Relaxed point defects in TaCu3Se4 (P-43m)

Each is one defect in a periodic cell, named by the atoms that it adds and removes. Nearby atoms may have rearranged, and its site needn't be the most stable one. Unless it was free, the lattice is the bulk crystal's, which may come from another functional.

As in place of one Se atom (AsCu36Se47Ta12, charge -1), relaxed in r2SCAN+rVV10:
96
Lattice="5.6125 11.2249 5.6125 5.6125 5.6125 -11.2249 -5.6125 11.2249 -5.6125" pbc="T T T"
As 1.438 18.291 -15.397
Cu 0.039 16.888 -14.048
Se 1.411 15.435 -12.642
Ta 0.004 11.23 -11.221
Cu 2.81 11.233 -11.216
Cu 0.009 14.038 -11.222
Ta -0.004 16.836 -11.227
Cu 2.807 16.833 -11.225
Cu 2.808 22.45 -11.231
Se 4.202 9.819 -9.81
Se 1.415 12.647 -9.808
Se -1.417 15.425 -9.806
Se 4.2 15.426 -9.808
Se 1.414 18.252 -9.813
Se 7.027 18.255 -9.808
Se 4.199 21.041 -9.81
Cu 0.006 11.235 -8.414
Cu 5.611 11.229 -8.414
Cu 0.003 16.838 -8.417
Cu 5.617 16.837 -8.416
Cu 5.62 22.452 -8.416
Se 4.205 7.032 -7.02
Se 1.419 9.813 -7.029
Se 7.022 9.814 -7.026
Se -1.409 12.644 -7.02
Se 4.202 12.645 -7.019
Se 1.422 15.431 -7.026
Se 7.034 15.43 -7.026
Se 4.207 18.257 -7.021
Se 1.417 21.043 -7.019
Se 7.032 21.042 -7.02
Se 4.206 23.87 -7.022
Ta 0.004 5.617 -5.608
Cu 2.81 5.625 -5.606
Cu 0.004 8.426 -5.604
Cu 5.61 8.423 -5.607
Ta -0.003 11.224 -5.615
Cu 2.807 11.227 -5.609
Ta 5.615 11.229 -5.607
Ta -5.59 11.254 -5.589
Cu -2.825 11.279 -5.572
Cu 0.007 14.035 -5.616
Cu 5.622 14.037 -5.613
Ta 0.005 16.841 -5.609
Cu 2.812 16.845 -5.606
Ta 5.624 16.841 -5.61
Cu 8.434 16.843 -5.617
Cu 0.001 19.649 -5.603
Cu 5.619 19.65 -5.602
Cu 2.809 22.462 -5.605
Se 1.415 7.035 -4.195
Se -1.418 9.822 -4.202
Se 4.199 9.818 -4.191
Se 1.41 12.641 -4.197
Se 7.032 12.644 -4.198
Se -1.413 15.426 -4.204
Se 4.206 15.43 -4.195
Se 9.808 15.428 -4.179
Se 1.412 18.256 -4.191
Se 7.034 18.256 -4.199
Se 4.201 21.046 -4.193
Cu 0.008 5.62 -2.801
Cu -0.001 11.22 -2.805
Cu 5.618 11.232 -2.8
Cu -0.007 16.836 -2.803
Cu 5.619 16.849 -2.802
Se 1.415 4.207 -1.41
Se -1.414 7.035 -1.413
Se 4.205 7.033 -1.41
Se 1.417 9.815 -1.412
Se -1.413 12.637 -1.411
Se 4.203 12.645 -1.404
Se 1.414 15.428 -1.413
Se 7.033 15.435 -1.412
Se -1.411 18.258 -1.41
Se 4.202 18.258 -1.405
Se 1.434 21.042 -1.416
Cu 0.038 2.799 0.037
Ta -0.002 5.612 -0.001
Cu 2.81 5.618 -0.002
Cu 0.004 8.422 0.003
Ta 0.002 11.227 0.003
Cu 2.808 11.226 0.006
Ta 5.615 11.229 0.012
Cu 0.001 14.033 0
Cu 5.624 14.038 0.004
Ta 0.001 16.845 0.001
Cu 2.808 16.84 0.007
Cu 0.001 19.66 -0.001
Se 1.414 7.027 1.415
Se 4.199 9.817 1.421
Se 7.024 12.643 1.423
Se 4.205 15.429 1.419
Se 1.412 18.259 1.413
Cu 5.607 11.23 2.823
Se 4.196 12.667 4.197

As in place of one Se atom (AsCu36Se47Ta12, charge +1, atomic moments summing to 1.5 μB), relaxed in r2SCAN+rVV10:
96
Lattice="5.6125 11.2249 5.6125 5.6125 5.6125 -11.2249 -5.6125 11.2249 -5.6125" pbc="T T T"
Cu 0.014 16.853 -14.039
Se 1.423 15.446 -12.646
Se 4.203 18.259 -12.631
Se 4.196 23.863 -12.633
Cu 2.81 11.216 -11.233
Cu 0.014 14.032 -11.235
Ta 0.014 16.851 -11.215
Cu 2.811 16.852 -11.212
Cu 5.618 19.645 -11.217
Ta 5.611 22.444 -11.222
Cu 2.804 22.451 -11.217
Cu 5.604 25.242 -11.215
Se 4.217 9.806 -9.816
Se 1.412 12.63 -9.81
Se 7.034 12.656 -9.8
Se -1.405 15.421 -9.824
Se 4.197 15.427 -9.807
Se 1.419 18.266 -9.798
Se 7.028 18.253 -9.806
Se 4.194 21.035 -9.807
Se 7.022 23.863 -9.807
Cu -0.009 11.216 -8.411
Cu 5.622 11.23 -8.415
Cu 0.002 16.838 -8.417
Cu 5.611 16.84 -8.415
Cu 5.608 22.448 -8.417
Se 4.209 7.034 -7.024
Se 1.4 9.808 -7.014
Se 7.033 9.815 -7.026
Se -1.412 12.648 -7.017
Se 4.196 12.636 -7.026
Se 1.415 15.425 -7.029
Se 7.02 15.424 -7.024
Se 9.794 18.24 -7.036
Se 4.194 18.253 -7.025
Se 1.416 21.036 -7.027
Se 7.022 21.033 -7.033
Se 4.197 23.864 -7.024
Cu 2.811 5.602 -5.624
Cu -0.012 8.419 -5.598
Cu 5.621 8.426 -5.604
Cu -2.809 11.224 -5.624
Ta 0.007 11.239 -5.597
Cu 2.804 11.225 -5.607
Ta 5.61 11.223 -5.611
Cu 0.009 14.04 -5.602
Cu 5.609 14.028 -5.61
Ta 0.002 16.839 -5.611
Cu 2.805 16.835 -5.611
Ta 5.603 16.836 -5.61
Cu 8.393 16.841 -5.602
Ta 11.193 16.813 -5.638
Cu 0.004 19.644 -5.609
Cu 5.611 19.642 -5.616
Cu 2.806 22.45 -5.609
Ta 5.608 22.444 -5.615
Se 1.417 7.021 -4.205
Se -1.426 9.831 -4.192
Se 4.193 9.81 -4.198
As -4.193 12.63 -4.207
Se 7.019 12.637 -4.194
Se 1.423 12.653 -4.189
Se -1.415 15.431 -4.192
Se 4.191 15.42 -4.197
Se 9.792 15.419 -4.203
Se 1.416 18.253 -4.198
Se 7.011 18.255 -4.191
Se 4.194 21.03 -4.202
Cu -0.001 5.608 -2.803
Cu 0.006 11.236 -2.799
Cu 5.608 11.219 -2.803
Cu 0.004 16.841 -2.802
Cu 5.602 16.832 -2.803
Se 1.425 4.204 -1.404
Se -1.406 7.029 -1.406
Se 4.201 7.03 -1.412
Se 1.417 9.816 -1.416
Se 4.198 12.643 -1.413
Se 1.416 15.425 -1.413
Se 7.018 15.416 -1.418
Se 4.193 18.253 -1.411
Se 1.396 21.02 -1.428
Cu 0.024 2.802 -0.005
Ta 0.015 5.627 0.011
Cu 2.813 5.628 0.012
Cu 0.007 8.428 0.005
Ta 0.004 11.226 0.005
Cu 2.807 11.23 0
Ta 5.613 11.226 -0.004
Cu 5.608 14.032 0.004
Cu 2.802 16.839 0.004
Ta 5.608 16.834 -0.004
Se 4.196 9.814 1.41
Se 7.027 12.645 1.411
Se 4.192 15.426 1.414
Cu 5.613 11.227 2.79

As in place of one Se atom (AsCu36Se47Ta12, atomic moments summing to 0.7 μB), loosely relaxed in r2SCAN+rVV10:
96
Lattice="5.6125 11.2249 5.6125 5.6125 5.6125 -11.2249 -5.6125 11.2249 -5.6125" pbc="T T T"
Cu -0.042 16.917 -14.046
Se 1.406 15.477 -12.676
Cu 0.013 14.048 -11.258
Cu 5.584 8.415 -11.174
Ta 0.002 11.234 -11.23
Cu 2.804 11.248 -11.218
Ta 5.613 11.234 -11.207
Cu 2.808 16.845 -11.222
Ta 0.003 16.861 -11.223
Cu 2.809 22.451 -11.221
Se 4.178 9.836 -9.8
Se 7.03 12.649 -9.799
Se 1.402 12.665 -9.817
Se -1.4 15.423 -9.82
Se 4.196 15.427 -9.81
Se 1.421 18.265 -9.804
Se 4.199 21.035 -9.809
Cu 0.004 11.231 -8.416
Cu 5.614 11.238 -8.407
Cu 0.007 16.84 -8.418
Cu 5.615 16.837 -8.416
Cu 5.62 22.447 -8.42
Se 4.173 7.055 -6.997
Se 1.421 9.805 -7.028
Se 7.024 9.817 -7.02
Se -1.412 12.632 -7.01
Se 4.201 12.651 -7.016
Se 1.42 15.427 -7.028
Se 7.033 15.43 -7.024
Se 4.208 18.258 -7.021
Se 1.42 21.039 -7.025
Se 7.037 21.046 -7.023
Se 4.201 23.867 -7.036
Ta 0.001 5.608 -5.606
Cu 2.804 5.613 -5.591
Cu 0.006 8.417 -5.6
Cu 5.615 8.434 -5.591
Ta 0.013 11.22 -5.612
Cu 2.812 11.225 -5.612
Ta 5.614 11.234 -5.602
Cu -2.835 11.264 -5.566
Cu 0.008 14.034 -5.613
Cu 5.624 14.039 -5.608
Ta 0.005 16.838 -5.611
Cu 2.813 16.84 -5.611
Ta 5.621 16.842 -5.608
Cu 8.423 16.853 -5.612
Cu 0.005 19.645 -5.611
Cu 5.626 19.651 -5.611
Cu 2.812 22.456 -5.612
Se 1.407 7.015 -4.176
Se -1.41 9.82 -4.202
Se 4.198 9.823 -4.185
Se 1.418 12.642 -4.199
Se 7.034 12.649 -4.194
As -4.177 12.656 -4.202
Se -1.409 15.426 -4.195
Se 4.204 15.429 -4.195
Se 9.828 15.428 -4.223
Se 1.418 18.255 -4.199
Se 7.03 18.26 -4.193
Se 4.207 21.043 -4.202
Cu -0.012 5.592 -2.792
Cu 0.003 11.228 -2.803
Cu 5.621 11.235 -2.8
Cu 0.006 16.839 -2.805
Cu 5.618 16.843 -2.8
Se 1.449 21.016 -1.451
Se 1.408 4.181 -1.374
Se -1.406 7.034 -1.406
Se 4.2 7.027 -1.409
Se 1.416 9.813 -1.415
Se -1.407 12.647 -1.408
Se 4.202 12.647 -1.409
Se 1.418 15.423 -1.415
Se 7.033 15.428 -1.411
Se -1.412 18.25 -1.412
Se 4.204 18.253 -1.403
Cu 2.807 5.617 0.012
Cu 0.007 8.425 0.007
Ta 0.003 11.226 0.003
Cu 2.808 11.226 0
Ta 5.615 11.226 0
Cu 0.008 14.033 0.004
Cu 5.621 14.033 0.002
Ta 0.001 16.835 0
Cu 2.807 16.836 0.002
Cu 0.022 19.641 -0.026
Ta 0.027 22.437 -0.038
Se 4.196 9.81 1.407
Se 1.417 12.64 1.418
Se 7.029 12.641 1.412
Se 4.193 15.416 1.412
Se 1.416 18.253 1.411
Cu 5.622 11.209 2.792
Se 4.207 12.637 4.182
